Relaxed structures from a DFT study of SiCl adsorbed on Si-terminated CoSi2(111)

They can include metastable forms and reference structures, such as a clean host or a free molecule. Learned potentials proposed many of the starting structures, and made any amorphous part.

A slab (ClCo36Si73), relaxed in rev-vdW-DF2 with the first 54 atoms held:
110
Lattice="11.3475 0 0 -5.6737 9.8272 0 0 0 27.5" pbc="T T F"
Si 0 2.184 6
Si 3.783 2.184 6
Si 7.565 2.184 6
Si -1.891 5.46 6
Si 1.891 5.46 6
Si 5.674 5.46 6
Si -3.782 8.735 6
Si 0 8.735 6
Si 3.783 8.735 6
Co 1.891 1.092 6.772
Co 5.674 1.092 6.772
Co 9.456 1.092 6.772
Co 0 4.368 6.772
Co 3.783 4.368 6.772
Co 7.565 4.368 6.772
Co -1.891 7.643 6.772
Co 1.891 7.643 6.772
Co 5.674 7.643 6.772
Si 0 0 7.544
Si 3.783 0 7.544
Si 7.565 0 7.544
Si -1.891 3.276 7.544
Si 1.891 3.276 7.544
Si 5.674 3.276 7.544
Si -3.783 6.552 7.544
Si 0 6.552 7.544
Si 3.783 6.552 7.544
Si 1.891 1.092 9.088
Si 5.674 1.092 9.088
Si 9.456 1.092 9.088
Si 0 4.368 9.088
Si 3.783 4.368 9.088
Si 7.565 4.368 9.088
Si -1.891 7.643 9.088
Si 1.891 7.643 9.088
Si 5.674 7.643 9.088
Co 0 0 9.861
Co 3.783 0 9.861
Co 7.565 0 9.861
Co -1.891 3.276 9.861
Co 1.891 3.276 9.861
Co 5.674 3.276 9.861
Co -3.783 6.552 9.861
Co 0 6.552 9.861
Co 3.783 6.552 9.861
Si 0 2.184 10.633
Si 3.783 2.184 10.633
Si 7.565 2.184 10.633
Si -1.891 5.46 10.633
Si 1.891 5.46 10.633
Si 5.674 5.46 10.633
Si -3.782 8.735 10.633
Si 0 8.735 10.633
Si 3.783 8.735 10.633
Si -1.882 3.27 12.198
Si 1.923 3.272 12.199
Si 5.694 3.266 12.186
Si -3.764 6.538 12.186
Si 0.019 6.535 12.176
Si 3.805 6.538 12.188
Si -5.655 9.801 12.199
Si -1.878 9.819 12.176
Si 1.915 9.819 12.176
Co 0.02 2.172 12.922
Co 5.694 5.448 12.936
Co 0.017 8.725 12.885
Co 3.814 2.166 12.955
Co 7.571 2.166 12.958
Co -1.873 5.463 12.958
Co 1.908 5.465 12.956
Co -3.751 8.716 12.955
Co 3.786 8.717 12.956
Si 1.907 1.083 13.717
Si 5.688 1.087 13.746
Si 9.472 1.084 13.718
Si 0.014 4.358 13.719
Si 3.8 4.361 13.713
Si 7.576 4.361 13.716
Si -1.879 7.633 13.746
Si 1.906 7.635 13.747
Si 5.688 7.631 13.713
Si 0.008 8.731 15.058
Si 0.011 2.177 15.222
Si 3.817 2.17 15.266
Si 7.551 2.17 15.268
Si -1.886 5.477 15.268
Si 1.904 5.48 15.267
Si 5.685 5.453 15.257
Si -3.753 8.713 15.266
Si 3.771 8.713 15.267
Co 1.873 1.102 16.026
Co 9.494 1.103 16.027
Co 0.009 4.329 16.027
Co 3.787 4.362 16.017
Co 7.576 4.361 16.02
Co 5.681 7.642 16.017
Co 5.681 0.968 16.146
Co -1.78 7.698 16.146
Co 1.794 7.699 16.149
Si 3.66 0.071 16.749
Si 7.702 0.075 16.749
Si -1.888 3.273 16.692
Si 1.899 3.273 16.692
Si 5.678 3.264 16.708
Si 0.004 6.395 16.75
Si -3.771 6.553 16.708
Si 3.78 6.552 16.706
Si -5.668 9.821 16.691
Si 0.009 8.729 17.555
Cl 0.004 8.732 19.639

A slab (ClCo36Si73), relaxed in rev-vdW-DF2 with the first 54 atoms held:
110
Lattice="11.3475 0 0 -5.6737 9.8272 0 0 0 27.5" pbc="T T F"
Si 0 2.184 6
Si 3.783 2.184 6
Si 7.565 2.184 6
Si -1.891 5.46 6
Si 1.891 5.46 6
Si 5.674 5.46 6
Si -3.782 8.735 6
Si 0 8.735 6
Si 3.783 8.735 6
Co 1.891 1.092 6.772
Co 5.674 1.092 6.772
Co 9.456 1.092 6.772
Co 0 4.368 6.772
Co 3.783 4.368 6.772
Co 7.565 4.368 6.772
Co -1.891 7.643 6.772
Co 1.891 7.643 6.772
Co 5.674 7.643 6.772
Si 0 0 7.544
Si 3.783 0 7.544
Si 7.565 0 7.544
Si -1.891 3.276 7.544
Si 1.891 3.276 7.544
Si 5.674 3.276 7.544
Si -3.783 6.552 7.544
Si 0 6.552 7.544
Si 3.783 6.552 7.544
Si 1.891 1.092 9.088
Si 5.674 1.092 9.088
Si 9.456 1.092 9.088
Si 0 4.368 9.088
Si 3.783 4.368 9.088
Si 7.565 4.368 9.088
Si -1.891 7.643 9.088
Si 1.891 7.643 9.088
Si 5.674 7.643 9.088
Co 0 0 9.861
Co 3.783 0 9.861
Co 7.565 0 9.861
Co -1.891 3.276 9.861
Co 1.891 3.276 9.861
Co 5.674 3.276 9.861
Co -3.783 6.552 9.861
Co 0 6.552 9.861
Co 3.783 6.552 9.861
Si 0 2.184 10.633
Si 3.783 2.184 10.633
Si 7.565 2.184 10.633
Si -1.891 5.46 10.633
Si 1.891 5.46 10.633
Si 5.674 5.46 10.633
Si -3.782 8.735 10.633
Si 0 8.735 10.633
Si 3.783 8.735 10.633
Si -1.853 3.26 12.194
Si 1.913 3.259 12.194
Si 5.703 3.258 12.193
Si -3.752 6.538 12.19
Si 0.029 6.542 12.193
Si 3.81 6.542 12.191
Si -5.644 9.81 12.194
Si -1.865 9.813 12.178
Si 1.919 9.815 12.177
Co 0.026 2.163 12.948
Co 3.794 2.172 12.936
Co 7.607 2.175 12.936
Co -1.866 5.447 12.936
Co 1.919 5.448 12.934
Co 5.699 5.449 12.94
Co -3.756 8.722 12.949
Co 0.024 8.721 12.948
Co 3.806 8.725 12.948
Si 1.913 1.075 13.731
Si 5.695 1.085 13.67
Si 9.475 1.076 13.733
Si 0.021 4.356 13.713
Si 3.801 4.356 13.71
Si 7.587 4.358 13.711
Si -1.866 7.635 13.711
Si 1.907 7.636 13.707
Si 5.694 7.633 13.709
Si -1.866 5.455 15.249
Si 1.911 5.455 15.247
Si 5.695 5.465 15.248
Si 0.021 2.156 15.265
Si 3.788 2.178 15.251
Si 7.6 2.177 15.251
Si -3.773 8.722 15.258
Si 3.815 8.724 15.258
Si 0.021 8.786 15.267
Co 5.693 1.185 15.977
Co 0.021 4.346 16.017
Co 3.792 4.365 16.017
Co 7.594 4.366 16.019
Co -1.863 7.648 16.008
Co 1.9 7.648 16.003
Co 5.693 7.638 16.02
Co 1.93 1.074 16.053
Co 9.457 1.077 16.054
Si 0.015 6.529 16.648
Si 0.014 0 16.704
Si -1.873 3.276 16.697
Si 1.903 3.276 16.703
Si 5.689 3.332 16.661
Si -3.759 6.548 16.681
Si 3.785 6.548 16.682
Si -1.896 9.793 16.804
Si 1.927 9.793 16.8
Si 5.69 0.494 18.154
Cl 5.687 1.841 19.758

A slab (ClCo36Si73), relaxed in rev-vdW-DF2 with the first 54 atoms held:
110
Lattice="11.3475 0 0 -5.6737 9.8272 0 0 0 27.5" pbc="T T F"
Si 0 2.184 6
Si 3.783 2.184 6
Si 7.565 2.184 6
Si -1.891 5.46 6
Si 1.891 5.46 6
Si 5.674 5.46 6
Si -3.782 8.735 6
Si 0 8.735 6
Si 3.783 8.735 6
Co 1.891 1.092 6.772
Co 5.674 1.092 6.772
Co 9.456 1.092 6.772
Co 0 4.368 6.772
Co 3.783 4.368 6.772
Co 7.565 4.368 6.772
Co -1.891 7.643 6.772
Co 1.891 7.643 6.772
Co 5.674 7.643 6.772
Si 0 0 7.544
Si 3.783 0 7.544
Si 7.565 0 7.544
Si -1.891 3.276 7.544
Si 1.891 3.276 7.544
Si 5.674 3.276 7.544
Si -3.783 6.552 7.544
Si 0 6.552 7.544
Si 3.783 6.552 7.544
Si 1.891 1.092 9.088
Si 5.674 1.092 9.088
Si 9.456 1.092 9.088
Si 0 4.368 9.088
Si 3.783 4.368 9.088
Si 7.565 4.368 9.088
Si -1.891 7.643 9.088
Si 1.891 7.643 9.088
Si 5.674 7.643 9.088
Co 0 0 9.861
Co 3.783 0 9.861
Co 7.565 0 9.861
Co -1.891 3.276 9.861
Co 1.891 3.276 9.861
Co 5.674 3.276 9.861
Co -3.783 6.552 9.861
Co 0 6.552 9.861
Co 3.783 6.552 9.861
Si 0 2.184 10.633
Si 3.783 2.184 10.633
Si 7.565 2.184 10.633
Si -1.891 5.46 10.633
Si 1.891 5.46 10.633
Si 5.674 5.46 10.633
Si -3.782 8.735 10.633
Si 0 8.735 10.633
Si 3.783 8.735 10.633
Si -1.861 3.258 12.193
Si 1.931 3.26 12.194
Si 5.696 3.259 12.194
Si -3.753 6.542 12.19
Si 0.032 6.538 12.19
Si 3.813 6.541 12.193
Si -5.645 9.814 12.177
Si -1.861 9.81 12.194
Si 1.919 9.813 12.178
Co 0.043 2.175 12.935
Co 3.81 2.163 12.948
Co 7.578 2.172 12.935
Co -1.865 5.449 12.94
Co 1.918 5.446 12.936
Co 5.703 5.448 12.934
Co -3.757 8.725 12.948
Co 0.028 8.721 12.949
Co 3.807 8.721 12.948
Si 1.911 1.076 13.732
Si 5.697 1.075 13.731
Si 9.479 1.085 13.671
Si 0.024 4.358 13.711
Si 3.805 4.356 13.712
Si 7.584 4.356 13.71
Si -1.87 7.633 13.709
Si 1.917 7.635 13.711
Si 5.691 7.635 13.707
Si -1.868 5.465 15.249
Si 1.918 5.454 15.249
Si 5.695 5.454 15.247
Si 0.036 2.176 15.25
Si 3.805 2.155 15.265
Si 7.573 2.177 15.251
Si -3.748 8.723 15.258
Si 0.011 8.722 15.258
Si 3.805 8.785 15.267
Co 9.476 1.183 15.977
Co 3.805 4.346 16.017
Co 0.031 4.365 16.019
Co 7.576 4.364 16.017
Co -1.871 7.638 16.02
Co 1.921 7.648 16.008
Co 5.684 7.647 16.003
Co 1.894 1.076 16.053
Co 5.713 1.074 16.052
Si 3.799 6.529 16.647
Si 3.797 0 16.704
Si -1.874 3.331 16.662
Si 1.91 3.275 16.697
Si 5.687 3.275 16.703
Si -3.778 6.547 16.682
Si 0.025 6.548 16.681
Si -5.635 9.793 16.799
Si 1.887 9.793 16.802
Si 9.475 0.487 18.153
Cl 9.471 1.835 19.757
